Relaxed crystal structures

CsO2 (I4/mmm), relaxed in r2SCAN:
{"group": "I4/mmm", "cell": {"a": 4.371, "c": 7.263}, "sites": [["Cs", "2a", 0, 0, 0], ["O", "4e", 0, 0, 0.4086]]}

CsO3 (P21/m), relaxed in r2SCAN:
{"group": "P2_1/m", "cell": {"a": 4.842, "b": 5.622, "c": 6.043, "beta": 98.34}, "sites": [["Cs", "2e", 0.0666, 0.25, 0.2725], ["O", "2e", 0.2754, 0.25, 0.799], ["O", "2e", 0.5552, 0.25, 0.8078], ["O", "2e", 0.6405, 0.25, 0.6063]]}

Cs2O3(ClO4) (Imm2), relaxed in r2SCAN:
{"group": "Imm2", "cell": {"a": 6.45, "b": 8.564, "c": 6.975}, "sites": [["Cs", "4d", 0, 0.247, 0], ["Cl", "2a", 0, 0, 0.4423], ["O", "2b", 0, 0.5, 0.4311], ["O", "4c", 0.1832, 0, 0.3195], ["O", "4c", 0.3259, 0, 0.8245], ["O", "4d", 0, 0.1394, 0.558]]}

Cs2O3(ClO4) (Amm2), relaxed in r2SCAN:
{"group": "Amm2", "cell": {"a": 8.601, "b": 6.398, "c": 7.094}, "sites": [["Cs", "4c", 0.2647, 0, 0], ["Cl", "2a", 0, 0, 0.452], ["O", "4d", 0, 0.1846, 0.3321], ["O", "4c", 0.1388, 0, 0.5668], ["O", "2b", 0.5, 0, 0.4146], ["O", "4e", 0.5, 0.1758, 0.3098]]}

CsBrO3 (R3m), relaxed in PBE:
{"group": "R3m", "cell": {"a": 6.623, "c": 8.792}, "sites": [["Cs", "3a", 0, 0, 0], ["Br", "3a", 0, 0, 0.4723], ["O", "9b", 0.1345, 0.269, 0.3955]]}

Cs2IO4(O2) (Cmmm), relaxed in r2SCAN:
{"group": "Cmmm", "cell": {"a": 5.721, "b": 5.666, "c": 10.273}, "sites": [["I", "2a", 0, 0, 0], ["O", "4e", 0.25, 0.25, 0], ["O", "4k", 0, 0, 0.18], ["Cs", "4l", 0, 0.5, 0.2708], ["O", "4h", 0.1099, 0, 0.5]]}

Cs2IO4Cl (P4/mmm), no spin, relaxed in r2SCAN:
{"group": "P4/mmm", "cell": {"a": 3.911, "c": 10.71}, "sites": [["I", "1a", 0, 0, 0], ["O", "2f", 0, 0.5, 0], ["O", "2g", 0, 0, 0.167], ["Cs", "2h", 0.5, 0.5, 0.2997], ["Cl", "1b", 0, 0, 0.5]]}

Cs4IO6(IO3)2 (R-3m), relaxed in r2SCAN:
{"group": "R-3m", "cell": {"a": 6.596, "c": 30.853}, "sites": [["Cs", "6c", 0, 0, 0.1384], ["Cs", "6c", 0, 0, 0.2876], ["I", "3a", 0, 0, 0], ["I", "6c", 0, 0, 0.4266], ["O", "18h", 0.1322, 0.2644, 0.0351], ["O", "18h", 0.4762, 0.9524, 0.1183]]}
